Relaxed point defects in CdMgZn2S4 (P-4m2)

Each is one defect in a periodic cell, named by the atoms that it adds and removes. Nearby atoms may have rearranged, and its site needn't be the most stable one. Unless it was free, the lattice is the bulk crystal's, which may come from another functional.

N in place of one S atom (Cd8Mg8NS31Zn16, charge +1), loosely relaxed in r2SCAN:
64
Lattice="7.8538 7.8538 0 -7.8538 7.8538 0 0 0 11.2549" pbc="T T T"
Cd -3.924 3.935 0.019
Cd 3.926 7.828 0.008
Cd -0.015 11.793 0.01
S 3.932 5.852 1.536
S 0.012 1.958 1.642
S -3.915 5.925 1.6
S -0.023 5.866 1.553
S -4.023 9.772 1.644
S -0.035 9.816 1.592
S 3.911 9.81 1.599
S -0.005 13.807 1.583
Zn 1.956 13.284 2.569
Zn 1.959 6.002 2.8
Zn -1.915 5.824 2.937
Zn 5.861 5.867 2.891
Zn -2.01 9.773 2.878
Zn 1.93 9.788 2.877
Zn 5.882 9.806 2.901
Zn 1.929 2.197 2.994
S -1.933 11.759 4.147
S 2.039 4.171 4.176
S -2.039 7.806 4.193
S 5.838 7.834 4.21
S 1.896 7.88 4.184
S 1.975 11.748 4.221
S -1.871 3.865 4.253
S -6.124 8.729 4.973
Mg 0.197 3.616 5.649
Mg -3.866 3.956 5.614
Mg -0.06 7.74 5.637
Mg 3.849 7.806 5.605
Mg -0.029 11.75 5.639
Mg -3.871 11.823 5.611
Mg -3.898 7.95 5.75
Mg 7.558 7.913 5.912
N 0.846 1.739 6.28
S -0.017 5.715 7.027
S 0.014 9.755 7.048
S 3.882 9.808 7.023
S -3.95 5.897 7.053
S 3.911 5.903 7.099
S -3.713 9.916 7.094
S -0.04 13.7 7.105
Zn -5.886 9.756 7.948
Zn -1.963 5.885 8.312
Zn 1.917 5.84 8.368
Zn -1.865 9.82 8.446
Zn 1.916 9.776 8.367
Zn -2.007 13.687 8.388
Zn 1.951 13.723 8.377
Zn 5.357 9.807 8.718
S 1.899 3.787 9.517
S -5.906 7.902 9.525
S -1.959 3.921 9.669
S -1.966 7.814 9.667
S 1.968 7.819 9.659
S 5.931 7.848 9.669
S -1.988 11.778 9.731
S 1.963 11.75 9.67
Cd 3.81 3.842 11.212
Cd 0.065 3.872 11.244
Cd -0.001 7.849 11.25
Cd -7.742 7.937 11.228
Cd -3.987 7.895 11.187

N in place of one S atom (Cd8Mg8NS31Zn16, charge +3, atomic moments summing to 1.3 μB), relaxed in r2SCAN:
64
Lattice="7.8538 7.8538 0 -7.8538 7.8538 0 0 0 11.2549" pbc="T T T"
Cd -3.922 3.961 0.023
Cd 0.06 7.78 0.029
Cd 3.932 7.819 0.023
Cd 0.06 11.855 0.029
S -4.996 9.817 1.061
N 1.286 1.964 1.225
S 0.029 9.818 1.544
S -0.017 5.793 1.615
S 3.9 5.839 1.633
S -3.954 5.941 1.633
S 3.869 9.817 1.566
S -0.017 13.842 1.615
Zn -1.973 5.891 2.88
Zn 1.923 5.928 2.894
Zn 5.881 5.89 2.88
Zn 1.948 9.818 2.905
Zn 1.923 13.707 2.894
Zn -1.503 9.817 3.187
Zn 5.39 9.817 3.211
Zn 1.691 1.963 3.331
S -1.976 3.933 4.199
S -1.986 7.849 4.188
S 5.878 7.848 4.199
S 1.955 7.853 4.197
S -1.986 11.786 4.187
S 1.955 11.782 4.197
S 1.92 3.972 4.26
S -5.934 7.808 4.26
Mg -0.053 3.942 5.714
Mg 3.933 3.936 5.69
Mg -3.921 7.844 5.691
Mg 3.899 7.841 5.689
Mg 7.801 7.838 5.714
Mg 0 7.852 5.663
Mg 0 11.783 5.663
Mg 3.899 11.794 5.689
S -0.033 1.964 7.087
S -3.878 5.882 7.116
S -0.008 5.91 7.086
S 3.975 5.898 7.116
S -3.905 9.818 7.073
S 0.005 9.817 7.076
S 3.935 9.817 7.094
S -0.009 13.725 7.086
Zn 1.964 1.963 8.296
Zn 1.967 5.957 8.325
Zn 1.967 13.678 8.325
Zn -1.913 5.848 8.431
Zn -1.952 9.817 8.361
Zn 1.964 9.818 8.384
Zn 5.875 9.817 8.409
Zn -1.914 13.786 8.431
S 1.953 3.942 9.556
S -5.901 7.838 9.556
S -1.878 7.861 9.673
S 1.989 7.853 9.685
S -1.879 11.773 9.673
S 1.989 11.782 9.686
S -1.921 3.889 9.758
S 5.933 7.892 9.758
Cd 3.947 4.276 10.978
Cd -3.907 7.505 10.978
Cd 0.111 3.933 11.222
Cd -7.743 7.847 11.222

N in place of one S atom (Cd8Mg8NS31Zn16, atomic moments summing to 0.7 μB), relaxed in r2SCAN:
64
Lattice="7.8538 7.8538 0 -7.8538 7.8538 0 0 0 11.2549" pbc="T T T"
Cd -3.895 3.921 0.005
Cd 0.018 7.802 0.011
Cd -3.922 7.879 0.007
Cd 3.956 7.87 0.008
Cd -3.922 11.767 0.006
Cd 0.016 11.843 0.01
Cd 0.02 0.293 0.131
Cd 0.019 3.642 0.132
S -0.003 5.768 1.568
S -3.929 5.898 1.591
S 3.924 5.892 1.593
S -4.027 9.824 1.612
S -0.003 9.823 1.574
S 4.017 9.822 1.608
S -0.003 13.875 1.569
N -0.002 1.966 1.717
Zn -1.692 1.964 2.765
Zn 1.688 1.966 2.768
Zn -5.889 5.907 2.887
Zn -1.965 5.873 2.889
Zn 1.964 5.872 2.889
Zn 5.888 5.907 2.889
Zn -2.016 9.822 2.854
Zn 2.015 9.822 2.856
S -1.936 3.894 4.162
S 1.941 3.895 4.164
S -5.913 7.888 4.16
S -1.963 7.853 4.166
S 1.964 7.851 4.166
S 5.918 7.889 4.161
S -1.962 11.787 4.17
S 1.964 11.789 4.17
Mg -3.91 3.924 5.605
Mg 0.002 3.94 5.629
Mg 3.915 3.924 5.607
Mg -7.851 7.852 5.628
Mg -3.94 7.868 5.605
Mg 0 7.863 5.618
Mg 3.943 7.867 5.604
Mg 0.001 11.782 5.621
S 0.002 1.968 7.054
S -3.92 5.896 7.068
S 0.006 5.902 7.069
S 3.936 5.896 7.069
S -3.927 9.822 7.065
S 0.004 9.821 7.07
S 3.935 9.821 7.064
S 0.008 13.745 7.07
Zn -1.959 1.965 8.368
Zn 1.962 1.964 8.366
Zn -5.889 5.901 8.387
Zn -1.951 5.885 8.385
Zn 1.964 5.885 8.384
Zn -1.962 9.819 8.373
Zn 1.968 9.819 8.374
Zn -1.947 13.759 8.388
S -1.905 3.906 9.702
S 1.93 3.906 9.702
S -5.924 7.88 9.703
S -1.957 7.855 9.675
S 1.982 7.854 9.674
S 5.948 7.882 9.704
S -1.957 11.787 9.675
S 1.982 11.786 9.676

N in place of one S atom (Cd8Mg8NS31Zn16, charge +2, atomic moments summing to 0.7 μB), loosely relaxed in r2SCAN:
64
Lattice="7.8538 7.8538 0 -7.8538 7.8538 0 0 0 11.2549" pbc="T T T"
Cd 0.17 0.211 0.034
Cd 0.17 3.716 0.034
Cd -3.902 4.001 0.017
Cd 0.049 7.739 0.032
Cd 3.952 7.78 0.017
Cd 0.049 11.896 0.032
S -4.937 9.817 1.191
N 1.224 1.963 1.255
S 0.019 9.818 1.532
S 3.874 9.817 1.543
S 0.007 5.727 1.578
S 3.896 5.79 1.595
S -3.958 5.991 1.595
S 0.007 13.908 1.578
Zn -1.964 5.891 2.811
Zn 5.889 5.89 2.811
Zn 1.936 5.871 2.901
Zn 1.947 9.817 2.883
Zn 1.936 13.763 2.901
Zn 1.654 1.964 3.239
Zn -1.517 9.817 3.182
Zn 5.37 9.817 3.219
S -1.997 3.947 4.184
S -1.973 7.835 4.174
S 1.955 7.848 4.181
S 5.857 7.834 4.184
S -1.973 11.8 4.174
S 1.955 11.787 4.181
S 1.912 3.958 4.287
S -5.942 7.823 4.287
Mg -0.066 3.944 5.702
Mg 3.932 3.932 5.676
Mg -3.922 7.849 5.676
Mg 0.001 7.845 5.653
Mg 3.891 7.838 5.685
Mg 7.788 7.837 5.702
Mg 0.001 11.79 5.653
Mg 3.891 11.796 5.685
S -0.048 1.964 7.073
S -3.878 5.882 7.116
S -0.019 5.914 7.086
S 3.976 5.899 7.116
S -3.87 9.817 7.07
S 0.025 9.817 7.069
S 3.943 9.817 7.104
S -0.019 13.721 7.086
Zn 1.963 5.951 8.331
Zn -5.882 9.817 8.272
Zn 1.963 13.684 8.331
Zn -1.919 5.848 8.446
Zn -1.917 9.817 8.382
Zn 1.972 9.817 8.403
Zn 5.887 9.818 8.438
Zn -1.918 13.786 8.446
S 1.931 3.944 9.518
S -5.923 7.837 9.518
S -1.906 7.858 9.694
S 1.989 7.852 9.692
S -1.906 11.776 9.694
S 1.989 11.782 9.692
S -1.881 3.889 9.788
S 5.973 7.892 9.788
Cd 3.886 4.036 11.047
Cd -3.968 7.745 11.047

N in place of one S atom (Cd16Mg16NS63Zn32, charge -1), relaxed in r2SCAN:
128
Lattice="-15.7076 0 0 0 -15.7076 0 -7.8538 -7.8538 11.2549" pbc="T T T"
Cd -15.709 -15.709 0.013
Cd -15.708 -11.789 0.013
Cd -11.777 -11.779 0.01
Cd -7.854 -11.778 0.004
Cd -3.932 -11.779 0.01
Cd -11.778 -0.009 0.009
Cd -7.855 -0.01 0.003
Cd -3.932 -0.009 0.01
S -15.705 -13.747 1.603
S -11.784 -13.746 1.601
S -7.851 -13.746 1.595
S -3.917 -13.746 1.602
S -15.704 -9.821 1.602
S -11.786 -9.805 1.591
S -7.85 -9.811 1.595
S -3.914 -9.805 1.592
S -15.702 -5.893 1.592
S -11.774 -5.892 1.586
S -7.849 -5.892 1.58
S -3.925 -5.892 1.585
S -15.704 -1.965 1.602
S -11.786 -1.98 1.591
S -7.85 -1.973 1.595
S -3.914 -1.98 1.592
Zn -9.823 -17.669 2.883
Zn -5.88 -17.669 2.883
Zn -17.659 -17.638 2.922
Zn -13.752 -17.638 2.921
Zn -17.666 -13.746 2.928
Zn -13.746 -13.746 2.926
Zn -9.82 -13.745 2.892
Zn -5.885 -13.745 2.892
Zn -17.658 -9.854 2.922
Zn -13.752 -9.854 2.921
Zn -9.823 -9.821 2.883
Zn -5.881 -9.821 2.883
Zn -17.671 -5.892 2.885
Zn -13.737 -5.892 2.885
Zn -9.81 -5.892 2.874
Zn -5.891 -5.892 2.874
S -17.619 -15.692 4.244
S -13.793 -15.692 4.242
S -9.824 -15.709 4.197
S -5.881 -15.709 4.197
S -17.618 -11.8 4.243
S -13.793 -11.8 4.242
S -9.824 -11.781 4.196
S -5.881 -11.781 4.197
S -17.666 -7.858 4.192
S -13.745 -7.858 4.192
S -9.817 -7.853 4.189
S -5.887 -7.853 4.19
S -17.666 -3.924 4.192
S -13.745 -3.924 4.192
S -9.817 -3.929 4.189
S -5.887 -3.929 4.19
Mg -19.628 -19.624 5.631
Mg -15.706 -19.587 5.643
Mg -11.783 -19.624 5.631
Mg -7.852 -19.629 5.626
Mg -19.611 -15.682 5.637
Mg -11.803 -15.681 5.636
Mg -7.853 -15.696 5.63
Mg -19.61 -11.802 5.636
Mg -11.803 -11.802 5.636
Mg -7.853 -11.787 5.63
Mg -19.628 -7.859 5.631
Mg -15.706 -7.896 5.643
Mg -11.783 -7.859 5.631
Mg -7.852 -7.854 5.626
Mg -15.706 -15.412 5.853
Mg -15.706 -12.072 5.855
N -15.71 -13.743 6.994
S -19.629 -17.664 7.07
S -11.786 -17.665 7.069
S -7.854 -17.667 7.065
S -15.708 -17.604 7.051
S -19.556 -13.742 7.085
S -11.86 -13.742 7.083
S -7.854 -13.742 7.081
S -15.708 -9.879 7.052
S -19.63 -9.819 7.069
S -11.786 -9.819 7.069
S -7.854 -9.816 7.065
S -19.636 -5.888 7.066
S -15.708 -5.887 7.057
S -11.78 -5.888 7.066
S -7.855 -5.888 7.066
Zn -17.299 -13.742 8.126
Zn -14.121 -13.743 8.126
Zn -9.877 -13.742 8.346
Zn -5.832 -13.741 8.347
Zn -9.824 -17.661 8.368
Zn -5.885 -17.661 8.368
Zn -17.649 -17.641 8.378
Zn -13.767 -17.641 8.378
Zn -17.65 -9.842 8.378
Zn -13.767 -9.842 8.378
Zn -9.825 -9.82 8.368
Zn -5.885 -9.82 8.367
Zn -17.668 -5.886 8.371
Zn -13.748 -5.886 8.372
Zn -9.82 -5.887 8.375
Zn -5.89 -5.887 8.375
S -17.641 -15.657 9.608
S -13.775 -15.656 9.608
S -17.641 -11.823 9.61
S -13.775 -11.823 9.609
S -21.597 -19.628 9.666
S -17.669 -19.627 9.664
S -13.745 -19.626 9.664
S -9.818 -19.628 9.666
S -21.588 -15.7 9.661
S -9.827 -15.701 9.662
S -21.589 -11.779 9.661
S -9.827 -11.779 9.661
S -21.598 -7.851 9.666
S -17.67 -7.852 9.663
S -13.745 -7.852 9.663
S -9.818 -7.851 9.666
Cd -19.584 -15.698 11.213
Cd -15.709 -15.72 11.222
Cd -11.834 -15.698 11.214
Cd -19.585 -11.799 11.214
Cd -15.709 -11.776 11.223
Cd -11.834 -11.799 11.214
Cd -7.854 -11.782 11.25
Cd -7.854 -15.716 11.25
